Relaxed point defects in BaAl2H8 (R-3m)

Each is one defect in a periodic cell, named by the atoms that it adds and removes. Nearby atoms may have rearranged, and its site needn't be the most stable one. Unless it was free, the lattice is the bulk crystal's, which may come from another functional.

Be in place of one Al atom (Al11Ba6BeH48, charge +1), loosely relaxed in r2SCAN:
66
Lattice="-2.591 -7.4797 6.2317 -7.7731 1.4959 6.2317 -7.7731 -1.4959 -6.2317" pbc="T T T"
H -7.687 -1.778 -3.614
H -7.654 -3.978 -2.678
Be -7.224 -2.537 -2.552
H -9.122 -6.605 -1.324
H -10.307 -4.324 -1.268
H -3.962 -2.182 -1.255
H -11.72 -2.119 -1.25
H -7.285 -2.2 -1.211
Ba -13.032 -4.428 0.07
Ba -7.836 -4.48 0.219
H -14.366 -2.183 1.124
H -7.866 0.103 1.116
H -9.229 -2.191 1.229
H -1.434 -2.13 1.289
H -11.758 -6.652 1.41
H -9.197 -6.72 1.424
H -6.623 -6.693 1.415
H -10.467 -4.422 1.426
H -11.792 -2.187 1.423
H -6.526 -2.197 1.371
H -3.957 -2.202 1.356
H -13.031 0.057 1.362
H -2.685 0.09 1.433
H -5.262 -4.431 1.463
Al -15.65 -2.785 1.907
Al -10.463 -2.91 2.031
Al -7.905 -7.452 2.078
Al -13.052 -7.386 2.068
Al -5.237 -2.918 2.065
H -13.03 -4.347 2.732
H -2.719 -4.306 2.712
H -10.471 -0.02 2.686
H -5.203 0.055 2.678
H -7.9 -4.358 2.77
H -13.57 -1.118 2.966
H -10.393 -2.853 3.64
H -7.873 -7.521 3.676
H -13.101 -7.31 3.673
H -5.216 -2.851 3.67
H -13.416 -1.377 3.728
Al -13.024 -4.457 4.332
Al -2.644 -4.322 4.312
Al -10.422 0.018 4.293
Al -5.266 0.049 4.283
Al -7.872 -4.451 4.373
H -5.243 -7.457 4.933
H -15.679 -7.433 4.943
H -6.544 -0.734 4.901
H -9.144 -5.261 4.995
H -11.754 -5.233 4.983
H -6.551 -5.202 4.95
H -14.345 -5.141 4.989
H -3.924 -5.04 5.014
H -13.012 -2.968 5.023
H -9.148 -0.73 4.962
H -7.881 -2.999 5.118
Ba -2.705 -7.362 6.199
Ba -13.156 -7.394 6.303
Ba -7.774 -7.436 6.312
Ba -10.468 -2.948 6.331
H -11.778 -5.191 7.612
H -9.18 -5.158 7.636
H -6.556 -5.168 7.583
H -7.892 -2.882 7.914
Al -10.474 -5.972 8.193
H -10.504 -6.147 9.793

Be in place of one Al atom (Al11Ba6BeH48, atomic moments summing to 0.3 μB), loosely relaxed in r2SCAN:
66
Lattice="-2.591 -7.4797 6.2317 -7.7731 1.4959 6.2317 -7.7731 -1.4959 -6.2317" pbc="T T T"
Ba -7.84 -1.48 -6.072
H -7.442 -1.081 -3.475
H -7.93 -3.253 -2.573
H -5.7 -2.633 -2.469
Be -7.222 -2.006 -2.455
H -10.248 -4.419 -1.497
H -9.17 -6.787 -1.268
H -11.684 -2.198 -1.253
H -3.938 -2.174 -1.249
H -7.083 -1.655 -1.107
Ba -7.869 -4.453 -0.084
Ba -5.233 0.011 0.091
H -9.277 -2.19 1.125
H -10.524 -4.415 1.246
H -7.882 0.061 1.211
H -9.179 -6.6 1.34
H -6.61 -6.623 1.299
H -5.264 -4.486 1.285
H -6.549 -2.25 1.344
H -11.736 -6.725 1.43
H -3.976 -2.265 1.383
H -11.833 -2.166 1.429
H -13.015 0.166 1.374
H -14.421 -2.263 1.475
H -1.437 -2.32 1.528
H -2.646 0.006 1.516
Al -10.496 -2.943 1.934
Al -7.902 -7.311 2.033
Al -5.276 -3.027 2.001
Al -13.014 -7.452 2.112
Al -15.681 -3.002 2.257
H -7.866 -4.613 2.645
H -12.909 -4.601 2.674
H -10.381 0.021 2.736
H -5.273 -0.015 2.73
H -13.611 -0.893 3.01
H -10.353 -2.959 3.542
H -7.738 -7.303 3.635
H -5.309 -3.04 3.61
H -13.043 -7.402 3.723
Al -7.885 -4.566 4.256
Al -13.077 -4.466 4.26
Al -2.634 -4.481 4.272
Al -10.389 0.044 4.344
Al -5.247 -0.005 4.338
H -13.151 -2.93 4.812
H -9.169 -5.323 4.942
H -7.91 -3.053 4.856
H -15.644 -7.489 4.984
H -5.209 -7.452 5.019
H -14.34 -5.223 4.952
H -6.596 -5.247 4.983
H -11.793 -5.14 5.03
H -6.508 -0.775 5.02
H -9.139 -0.731 5.036
H -3.932 -5.057 5.091
Ba -13.157 -7.325 6.336
Ba -10.348 -2.966 6.33
Ba -5.404 -2.996 6.31
H -6.542 -5.256 7.648
H -11.762 -5.231 7.627
H -9.164 -5.24 7.631
H -7.868 -2.925 7.553
Al -10.47 -5.987 8.252
H -10.596 -3.216 8.922
H -10.487 -6.131 9.858
